Relaxed surfaces of AlMoNbO6 (Cmmm)

Miller indices refer to the conventional cell with roughly a = 6.6 Å, b = 6.6 Å, c = 8.8 Å. A slab's termination, or an adsorbate's site, needn't be the most stable one. Unless it was free, the lattice is the bulk crystal's, which may come from another functional.

A (100) slab (16 Al, 16 Mo, 16 Nb and 96 O atoms), relaxed in r2SCAN+rVV10 with the first 60 atoms held:
144
Lattice="10.9467 0 0 -3.0546 10.5119 0 0 0 27.2535" pbc="T T F"
O 2.361 0.748 11.987
Mo 4.447 0.77 11.987
Nb 9.746 0.901 11.987
O 6.363 1.185 11.987
O 0.059 2.476 11.987
Al 1.973 2.628 11.987
Al 7.446 2.628 11.987
O 3.887 2.78 11.987
O 8.529 4.07 11.987
Nb 5.146 4.355 11.987
Mo -0.501 4.486 11.987
O 1.585 4.508 11.987
O 6.307 6.004 11.987
Mo 8.393 6.026 11.987
Nb 2.746 6.157 11.987
O -0.637 6.441 11.987
O 4.005 7.732 11.987
Al 0.446 7.884 11.987
Al 5.919 7.884 11.987
O 7.833 8.036 11.987
O 1.529 9.326 11.987
Nb -1.854 9.611 11.987
Mo 3.445 9.741 11.987
O 5.531 9.764 11.987
O 0 0 13.304
O 8.564 1.789 13.274
O 6.328 3.467 13.274
O 3.946 5.256 13.304
O 1.564 7.045 13.274
O -0.672 8.723 13.274
O 1.973 2.628 13.95
O 5.919 7.884 13.95
O 4.355 0.839 13.979
O -0.409 4.417 13.979
O 8.301 6.095 13.979
O 3.537 9.673 13.979
Al 0 0 15.267
Al 5.473 0 15.267
O 1.914 0.152 15.267
O 6.556 1.442 15.267
Nb 3.173 1.727 15.267
O -0.388 1.88 15.267
Mo 8.473 1.858 15.267
O 4.334 3.376 15.267
Mo 6.42 3.398 15.267
Nb 0.773 3.529 15.267
O 8.336 3.813 15.267
O 2.032 5.104 15.267
Al -1.527 5.256 15.267
Al 3.946 5.256 15.267
O 5.86 5.408 15.267
O -0.444 6.698 15.267
Nb 7.119 6.983 15.267
Mo 1.472 7.114 15.267
O 3.558 7.136 15.267
O 8.28 8.632 15.267
Mo -0.58 8.654 15.267
Nb 4.719 8.785 15.267
O 1.336 9.069 15.267
O 5.978 10.36 15.267
O 1.984 2.643 7.401
O 5.93 7.899 7.401
O 4.337 0.847 7.509
O -0.397 4.401 7.509
O 8.283 6.103 7.509
O 3.549 9.657 7.509
O 1.853 0.137 8.613
Nb 3.147 1.701 8.571
O -0.385 1.818 8.613
O 4.377 3.427 8.577
Nb 0.756 3.497 8.571
O 8.298 3.762 8.565
O 2.069 5.159 8.577
O 5.799 5.393 8.613
Nb 7.093 6.957 8.571
O 3.561 7.074 8.613
O 8.323 8.683 8.577
Nb 4.702 8.753 8.571
O 1.297 9.018 8.565
O 6.015 10.415 8.577
O 6.558 1.444 8.667
Al 9.411 5.244 8.67
O -0.443 6.7 8.667
Al 2.41 10.5 8.67
Mo 8.485 1.826 8.787
Mo 6.387 3.401 8.787
Al 3.944 5.253 8.847
Mo 1.484 7.082 8.787
Mo -0.614 8.657 8.787
Al 7.89 10.509 8.847
O 1.987 2.647 10.049
O 5.933 7.903 10.049
O 4.351 0.808 10.055
O -0.438 4.404 10.055
O 8.297 6.064 10.055
O 3.508 9.66 10.055
O 8.566 1.812 10.677
O 6.351 3.476 10.677
O 3.936 5.243 10.674
O 1.565 7.068 10.677
O -0.65 8.732 10.677
O 7.882 10.499 10.674
O 4.354 0.816 16.577
O 1.983 2.641 16.58
O -0.431 4.408 16.577
O 8.3 6.072 16.577
O 5.929 7.897 16.58
O 3.515 9.664 16.577
O 8.569 1.82 17.199
O 6.357 3.48 17.199
O 3.932 5.237 17.204
O 1.568 7.076 17.199
O -0.643 8.736 17.199
O 7.878 10.493 17.204
Al 1.976 2.631 18.406
Al 5.922 7.887 18.406
Mo 4.435 0.802 18.467
Mo -0.468 4.482 18.467
Mo 8.381 6.058 18.467
Mo 3.478 9.738 18.467
O 2.358 0.81 18.641
O 6.362 1.184 18.586
O 0.12 2.491 18.641
Al 7.455 2.64 18.584
O 6.304 6.066 18.641
O -0.639 6.44 18.586
O 4.066 7.747 18.641
Al 0.455 7.896 18.584
Nb 9.772 0.927 18.683
O 3.85 2.725 18.676
O 8.568 4.122 18.689
Nb 5.163 4.387 18.683
O 1.542 4.457 18.676
Nb 2.772 6.182 18.683
O 7.796 7.981 18.676
O 1.567 9.378 18.689
Nb -1.837 9.643 18.683
O 5.489 9.713 18.676
O 8.583 1.781 19.745
O 6.316 3.483 19.745
O 1.582 7.037 19.745
O -0.684 8.739 19.745
O 3.935 5.241 19.853
O 7.881 10.497 19.853

A (010) slab (16 Al, 16 Mo, 16 Nb and 96 O atoms, net moment 3.1 μB), relaxed in r2SCAN+rVV10 with the first 60 atoms held:
144
Lattice="10.9392 0 0 -3.0717 10.4991 0 0 0 27.6034" pbc="T T F"
Mo 4.443 0.769 12.159
O 7.783 0.756 12.159
Nb 9.738 0.9 12.159
O 0.79 1.054 12.159
O 5.546 2.433 12.159
Al 1.967 2.625 12.159
Al 7.437 2.625 12.159
O 9.327 2.817 12.159
O 3.144 4.196 12.159
Nb 5.135 4.349 12.159
Mo -0.509 4.48 12.159
O 7.09 4.493 12.159
O 0.778 6.006 12.159
Mo 8.377 6.019 12.159
Nb 2.733 6.15 12.159
O 4.723 6.303 12.159
O -1.46 7.682 12.159
Al 0.431 7.874 12.159
Al 5.901 7.874 12.159
O 2.322 8.066 12.159
O 7.078 9.445 12.159
Nb -1.871 9.599 12.159
O 0.084 9.743 12.159
Mo 3.425 9.73 12.159
O 3.119 1.762 13.429
O 0.815 3.488 13.429
O 7.052 7.011 13.429
O 4.749 8.737 13.429
O 5.47 0 13.641
O -1.536 5.25 13.641
O 7.437 2.625 13.962
O 0.431 7.874 13.962
O 9.788 0.863 14.174
O 5.085 4.387 14.174
O 2.782 6.113 14.174
O -1.92 9.636 14.174
Al 0 0 15.445
Al 5.47 0 15.445
O 7.36 0.192 15.445
O 1.177 1.571 15.445
Nb 3.168 1.725 15.445
O 5.123 1.869 15.445
Mo 8.463 1.855 15.445
Mo 6.41 3.394 15.445
O 9.75 3.381 15.445
Nb 0.766 3.525 15.445
O 2.757 3.679 15.445
O 7.513 5.058 15.445
Al -1.536 5.25 15.445
Al 3.934 5.25 15.445
O 0.355 5.442 15.445
O 5.111 6.821 15.445
Nb 7.102 6.974 15.445
O -1.883 7.118 15.445
Mo 1.458 7.105 15.445
Mo -0.596 8.644 15.445
O 2.745 8.63 15.445
Nb 4.699 8.774 15.445
O 6.69 8.928 15.445
O 0.507 10.307 15.445
O 7.504 2.714 7.462
O 0.508 7.977 7.458
O 9.77 0.835 7.658
O 5.063 4.362 7.658
O 2.761 6.085 7.656
O -1.94 9.608 7.656
O 7.309 0.121 8.599
O 1.152 1.531 8.609
Mo 8.61 1.723 8.633
O 5.07 1.8 8.599
O 9.795 3.423 8.632
Mo 6.242 3.498 8.633
O 2.771 3.706 8.639
O 7.54 5.112 8.632
O 0.308 5.37 8.61
O 5.079 6.785 8.609
Mo 1.603 6.975 8.63
O -1.938 7.053 8.61
Mo -0.761 8.747 8.63
O 2.792 8.67 8.641
O 6.713 8.949 8.639
O 0.531 10.364 8.641
Al 3.926 5.243 8.879
Al 9.393 5.236 8.854
Al 2.387 10.485 8.854
Al 7.863 10.489 8.879
Nb 3.104 1.761 9.05
Nb 0.814 3.467 9.049
Nb 7.033 7.005 9.049
Nb 4.752 8.723 9.05
O 9.823 0.851 10.146
O 7.425 2.609 10.089
O 5.064 4.417 10.146
O 2.816 6.103 10.144
O 0.418 7.858 10.087
O -1.939 9.666 10.144
O 5.47 0 10.631
O 9.401 5.247 10.632
O 3.08 1.79 10.894
O 0.85 3.456 10.893
O 7.012 7.036 10.893
O 4.787 8.709 10.894
O 9.828 0.839 16.71
O 5.051 4.418 16.71
O 2.82 6.084 16.709
O -1.958 9.665 16.709
O 7.438 2.627 16.972
O 0.431 7.874 16.972
O 5.482 0.017 17.516
O 3.085 1.771 17.459
O 0.837 3.458 17.457
O -1.524 5.265 17.515
O 7.017 7.024 17.457
O 4.768 8.708 17.459
Nb 9.807 0.87 18.555
Nb 5.086 4.407 18.555
Nb 2.797 6.113 18.554
Nb -1.923 9.65 18.554
Al 1.975 2.632 18.724
Al 7.447 2.638 18.749
Al 0.442 7.888 18.75
Al 5.905 7.884 18.724
O 7.839 0.822 18.994
Mo 4.297 0.899 18.973
O 0.821 1.089 18.994
O 5.593 2.504 18.994
O 9.299 2.762 18.972
O 3.13 4.168 18.965
Mo -0.341 4.376 18.971
O 7.045 4.451 18.972
O 0.831 6.075 19.004
Mo 8.23 6.151 18.971
O 4.748 6.344 18.994
O -1.409 7.753 19.004
O 2.298 8.009 18.962
O 7.055 9.424 18.965
Mo 3.59 9.626 18.973
O 0.037 9.704 18.962
O 3.14 1.789 19.948
O 0.838 3.512 19.945
O 7.07 7.04 19.945
O 4.769 8.766 19.948
O 9.336 5.16 20.141
O 2.321 10.397 20.146

A (201) slab (16 Al, 16 Mo, 16 Nb and 96 O atoms), relaxed in r2SCAN+rVV10 with the first 56 atoms held:
144
Lattice="9.9092 0 0 4.3592 12.4009 0 0 0 26.7632" pbc="T T F"
O 3.3 5.807 11.177
O 5.479 12.007 11.177
O 6.045 0.012 11.492
O 6.888 2.409 11.492
Nb 7.502 4.33 11.471
O 8.225 6.212 11.492
O 9.067 8.609 11.492
Nb 9.681 10.53 11.471
O 1.976 2.789 11.837
O 4.156 8.989 11.837
Al 7.738 0.763 11.997
Al 9.917 6.964 11.997
O 5.77 4.938 12.158
O 7.949 11.139 12.158
O 9.431 1.515 12.502
Nb 10.154 3.397 12.524
O 10.768 5.318 12.502
O 11.61 7.715 12.502
Nb 12.333 9.598 12.524
O 12.947 11.519 12.502
O 4.447 1.92 12.818
O 6.626 8.121 12.818
Mo 2.742 6.003 13.083
Mo 4.921 12.203 13.083
O 8.392 4.017 13.23
O 10.571 10.217 13.23
O 2.187 0.803 13.533
Al 2.785 2.504 13.533
O 3.383 4.206 13.533
O 4.367 7.003 13.533
Al 4.965 8.705 13.533
O 5.563 10.406 13.533
O 7.088 0.992 13.836
O 9.268 7.192 13.836
Mo 5.009 5.206 13.983
Mo 7.188 11.406 13.983
O 1.124 3.088 14.248
O 3.304 9.289 14.248
Nb 5.326 1.611 14.542
Nb 7.506 7.812 14.542
O 6.049 3.494 14.564
O 6.892 5.891 14.564
O 8.229 9.694 14.564
O 9.071 12.091 14.564
O 9.71 0.07 14.908
O 11.89 6.27 14.908
Al 7.742 4.245 15.069
Al 9.922 10.446 15.069
O 3.594 2.22 15.229
O 5.774 8.42 15.229
Nb 7.978 0.679 15.595
O 8.592 2.6 15.574
O 9.435 4.997 15.574
Nb 10.158 6.879 15.595
O 10.772 8.8 15.574
O 11.614 11.197 15.574
O 4.819 0.031 7.086
O 5.919 3.162 7.082
O 6.998 6.231 7.086
O 8.099 9.362 7.082
Al 4.882 1.767 7.606
Al 7.061 7.968 7.606
O 9.217 0.247 7.754
Mo 7.136 4.457 7.786
O 11.396 6.447 7.754
Mo 9.315 10.657 7.786
O 3.328 2.315 8.18
O 5.508 8.516 8.18
O 8.288 2.729 8.35
O 9.118 5.088 8.35
O 10.468 8.929 8.35
O 11.297 11.289 8.35
Nb 7.633 0.799 8.626
Nb 9.812 6.999 8.626
O 4.236 5.476 8.753
O 6.415 11.677 8.753
O 5.827 1.44 9.081
Al 9.861 3.5 9.078
O 8.007 7.64 9.081
Al 12.04 9.701 9.078
Nb 2.624 6.042 9.284
Nb 4.804 12.243 9.284
O 0.851 1.858 9.361
O 1.681 4.22 9.357
O 3.031 8.058 9.361
O 3.86 10.42 9.357
O 6.671 4.62 9.705
O 8.85 10.82 9.705
Mo 2.753 2.515 9.895
Mo 4.932 8.715 9.895
O 8.412 0.526 10.232
O 10.591 6.727 10.232
O 3.381 0.727 10.466
O 4.363 3.516 10.469
Al 4.972 5.218 10.462
O 5.561 6.927 10.466
O 6.542 9.717 10.469
Al 7.152 11.419 10.462
O 9.254 3.718 10.767
O 11.434 9.918 10.767
Mo 5.003 1.725 10.943
Mo 7.182 7.925 10.943
O 4.523 5.38 15.935
O 6.703 11.581 15.935
Mo 10.453 3.262 16.172
Mo 12.632 9.462 16.171
O 6.252 1.326 16.329
O 8.432 7.526 16.329
O 1.255 1.472 16.598
O 2.172 4.264 16.627
Al 2.856 5.956 16.567
O 3.434 7.673 16.598
O 4.351 10.464 16.627
Al 5.036 12.156 16.567
O 7.151 4.563 16.844
O 9.33 10.763 16.844
O 8.924 0.323 17.286
O 11.104 6.524 17.286
Mo 2.765 2.516 17.355
Mo 4.945 8.717 17.355
O 4.72 3.219 17.748
O 6.899 9.419 17.749
O 3.943 0.817 17.772
Nb 5.197 5.174 17.821
O 6.123 7.018 17.772
Nb 7.377 11.375 17.821
Al 5.576 1.613 17.978
Al 7.755 7.814 17.978
O 9.413 3.122 18.26
O 3.581 5.748 18.331
O 11.592 9.322 18.26
O 5.76 11.948 18.331
Nb 8.045 4.479 18.433
Nb 10.225 10.679 18.433
O 6.603 0.038 18.706
O 8.782 6.238 18.706
Mo 8.431 1.303 18.839
O 7.002 2.499 18.817
Mo 10.611 7.504 18.839
O 9.181 8.699 18.817
O 2.241 2.684 18.933
O 4.42 8.885 18.933
O 6.434 4.866 19.33
O 8.614 11.066 19.33

A (110) slab (12 Al, 12 Mo, 12 Nb and 72 O atoms), relaxed in r2SCAN+rVV10 with the first 40 atoms held:
108
Lattice="9.2859 0 0 -4.643 8.7541 0 0 0 28.3666" pbc="T T F"
O -1.049 4.377 11.691
O 3.594 4.377 11.691
O 1.387 0 12.033
O 6.03 0 12.033
O 1.408 2.979 12.054
O 6.05 2.979 12.054
O 1.408 5.775 12.054
O 6.05 5.775 12.054
Nb 2.317 1.501 12.965
Nb 6.96 1.501 12.965
Al 2.317 4.377 12.965
Al 6.96 4.377 12.965
Nb -2.326 7.253 12.965
Nb 2.317 7.253 12.965
O 3.247 0 13.897
O 7.89 0 13.897
O -1.416 2.979 13.876
O 3.227 2.979 13.876
O -1.416 5.775 13.876
O 3.227 5.775 13.876
O 1.04 4.377 14.239
O 5.683 4.377 14.239
O 0.89 1.439 14.389
O 5.533 1.439 14.389
O -3.753 7.315 14.389
O 0.89 7.315 14.389
Al 4.634 0 15.286
Al 9.277 0 15.286
Mo -0.009 3.094 15.286
Mo 4.634 3.094 15.286
Mo -0.009 5.66 15.286
Mo 4.634 5.66 15.286
O 3.735 1.439 16.184
O 8.378 1.439 16.184
O -0.908 7.315 16.184
O 3.735 7.315 16.184
O -1.058 4.377 16.334
O 3.585 4.377 16.334
O 1.378 0 16.676
O 6.021 0 16.676
O 1.771 0 7.322
O 6.414 0 7.322
O 1.843 2.941 7.321
O 6.486 2.941 7.321
O -2.8 5.813 7.321
O 1.843 5.813 7.321
Al -2.198 4.377 8.288
Al 2.445 4.377 8.288
Nb 2.237 1.515 8.406
Nb 6.88 1.515 8.406
Nb -2.406 7.239 8.406
Nb 2.237 7.239 8.406
O -1.15 3.006 9.065
O 3.493 3.006 9.065
O -1.15 5.748 9.065
O 3.493 5.748 9.065
O 3.462 0 9.171
O 8.105 0 9.171
O 1.218 4.377 9.593
O 5.861 4.377 9.593
O 0.977 1.442 9.764
O 5.62 1.442 9.764
O -3.666 7.312 9.764
O 0.977 7.312 9.764
Mo 0.039 3.169 10.628
Mo 4.682 3.169 10.628
Mo 0.039 5.585 10.628
Mo 4.682 5.585 10.628
Al 4.581 0 10.688
Al 9.224 0 10.688
O 3.729 1.466 11.514
O 8.372 1.466 11.514
O -0.914 7.288 11.514
O 3.729 7.288 11.514
O 1.387 3.016 16.803
O 6.03 3.017 16.803
O 1.387 5.738 16.803
O 6.03 5.738 16.803
Nb 2.324 1.512 17.531
Nb 6.967 1.512 17.531
Nb -2.319 7.243 17.531
Nb 2.324 7.243 17.531
Al 2.277 4.377 17.756
Al 6.92 4.377 17.756
O 3.289 0 18.525
O 7.932 0 18.525
O -1.375 2.958 18.552
O 3.268 2.958 18.552
O -1.375 5.796 18.552
O 3.268 5.796 18.552
O 0.999 1.39 19.014
O 5.642 1.39 19.014
O -3.644 7.364 19.014
O 0.999 7.364 19.014
O 1.082 4.377 19.238
O 5.725 4.377 19.237
Al 0.021 0 19.721
Al 4.664 0 19.721
Mo -0.119 2.862 20.019
Mo 4.524 2.862 20.019
Mo -0.119 5.892 20.019
Mo 4.524 5.892 20.019
O -0.449 1.349 20.919
O 4.195 1.349 20.919
O -0.449 7.405 20.919
O 4.195 7.405 20.919
O -0.599 4.377 21.03
O 4.044 4.377 21.029
